Relaxed structures: C2/c LuNbO4(010) on I-42d CaGeN2(110)

1 cell of LuNbO4(010) on 1 of CaGeN2(110), with [101] along [1-1-1]; the film is strained by +4.2% and +0.8% in the plane and −1.1% along its normal. The learned potential PET-MAD placed the film on the substrate, for up to three pairs of terminations. DFT then relaxed up to 6 Å on each side of the interface, with the rest of the substrate held and the rest of the film rigid, and the same atoms of each slab alone.

The interface (10 Ca, 10 Ge, 8 Lu, 20 N, 8 Nb and 32 O atoms), relaxed in r2SCAN+rVV10:
88
Lattice="5.2207 0 0 -0.4378 5.2024 0 0 0 53.76" pbc="T T F"
N 4.01 5.138 6.966
Ca 4.879 2.442 7.092
Ge 2.836 0.151 7.601
N 1.862 1.696 7.696
N 1.835 4.334 8.997
Ca 0.129 0.058 9.193
Ge 2.38 2.594 9.254
N 4.177 2.167 9.49
N 1.563 2.141 10.854
Ge 5.001 2.609 11.125
Ca 2.664 0.023 11.178
N 4.42 4.347 11.437
N 4.628 1.745 12.748
Ge 0 0 13.052
Ca 2.391 2.601 13.052
N 1.351 4.758 13.356
N 3.961 4.758 14.669
Ge 2.61 0 14.974
Ca -0.219 2.601 14.974
N 2.018 1.745 15.278
N 1.799 4.346 16.591
Ca 0 0 16.895
Ge 2.391 2.601 16.895
N 4.18 2.157 17.2
N 1.57 2.157 18.513
Ca 2.61 0 18.817
Ge -0.219 2.601 18.817
N 4.409 4.346 19.121
N 4.653 1.765 20.452
Ge 5.217 0.015 20.727
Ca 2.42 2.573 20.731
N 1.339 4.726 21.012
N 3.949 4.759 22.333
Ge 2.166 5.129 22.628
Ca -0.083 2.777 22.717
N 1.987 1.635 22.978
N 1.631 4.201 24.14
Ge 2.544 2.645 24.393
Ca 0.044 0.164 24.506
N 4.223 2.574 24.99
O 1.928 1.807 26.244
O -0.274 4.819 26.601
Lu 3.812 3.077 27.182
Nb 1.358 0.617 27.551
O 2.348 4.608 28.106
O -0.047 1.782 28.324
O 2.526 2.017 28.892
O -0.176 4.325 29.039
Nb 1.188 3.19 29.747
Lu 4.036 0.599 29.95
O 1.964 4.508 30.82
O 0.48 1.889 30.878
O 3.118 1.875 31.612
O 4.532 4.532 31.612
Lu 1.434 0.6 32.526
Nb 3.825 3.203 32.706
O 0.015 2.217 33.544
O 2.42 4.196 33.55
O 2.639 1.593 34.211
O -0.204 4.817 34.213
Nb 4.042 0.599 35.054
Lu 1.215 3.202 35.234
O 4.752 1.927 36.148
O 2.898 4.474 36.148
O 2.14 1.93 36.906
O 0.288 4.476 36.905
Lu 3.826 3.201 37.819
Nb 1.434 0.602 37.999
O 0.029 1.595 38.843
O 2.407 4.818 38.837
O 2.625 2.216 39.507
O -0.191 4.195 39.504
Nb 1.213 3.2 40.348
Lu 4.044 0.601 40.527
O 0.506 1.873 41.442
O 1.922 4.528 41.441
O 3.089 1.888 42.255
O 4.56 4.513 42.256
Lu 1.434 0.599 43.147
Nb 3.825 3.201 43.357
O 0.02 2.121 44.107
O 2.415 4.287 44.112
O 2.672 1.755 44.924
O -0.242 4.648 44.929
Nb 4.04 0.597 45.734
Lu 1.214 3.201 45.741
O 5.05 1.742 46.739
O 2.59 4.66 46.744

The strained slab of C2/c LuNbO4(010) alone (8 Lu, 8 Nb and 32 O atoms), relaxed in r2SCAN+rVV10:
48
Lattice="5.2207 0 0 -0.4378 5.2024 0 0 0 33.6" pbc="T T F"
O 2.461 1.772 6.648
O 0.01 4.678 6.648
Nb 1.454 0.624 7.645
Lu 3.846 3.225 7.655
O 0.067 1.775 8.447
O 2.404 4.676 8.448
O 2.655 2.149 9.258
O -0.183 4.302 9.258
Nb 1.236 3.226 10.018
Lu 4.065 0.625 10.203
O 0.498 1.902 11.102
O 1.974 4.548 11.104
O 3.139 1.898 11.885
O 4.553 4.555 11.886
Lu 1.455 0.624 12.799
Nb 3.847 3.226 12.979
O 0.037 2.24 13.817
O 2.442 4.219 13.823
O 2.66 1.617 14.484
O -0.183 4.84 14.487
Nb 4.064 0.622 15.328
Lu 1.236 3.225 15.507
O 4.773 1.95 16.421
O 2.919 4.498 16.422
O 2.162 1.954 17.179
O 0.309 4.499 17.179
Lu 3.847 3.225 18.093
Nb 1.455 0.625 18.272
O 0.05 1.618 19.117
O 2.428 4.841 19.111
O 2.646 2.239 19.78
O -0.169 4.218 19.777
Nb 1.234 3.223 20.621
Lu 4.066 0.624 20.801
O 0.528 1.896 21.715
O 1.944 4.551 21.715
O 3.11 1.911 22.529
O 4.581 4.536 22.529
Lu 1.455 0.623 23.42
Nb 3.846 3.224 23.631
O 0.041 2.144 24.38
O 2.436 4.31 24.386
O 2.694 1.778 25.198
O -0.221 4.671 25.203
Nb 4.061 0.62 26.008
Lu 1.235 3.224 26.015
O 5.071 1.766 27.013
O 2.612 4.683 27.017
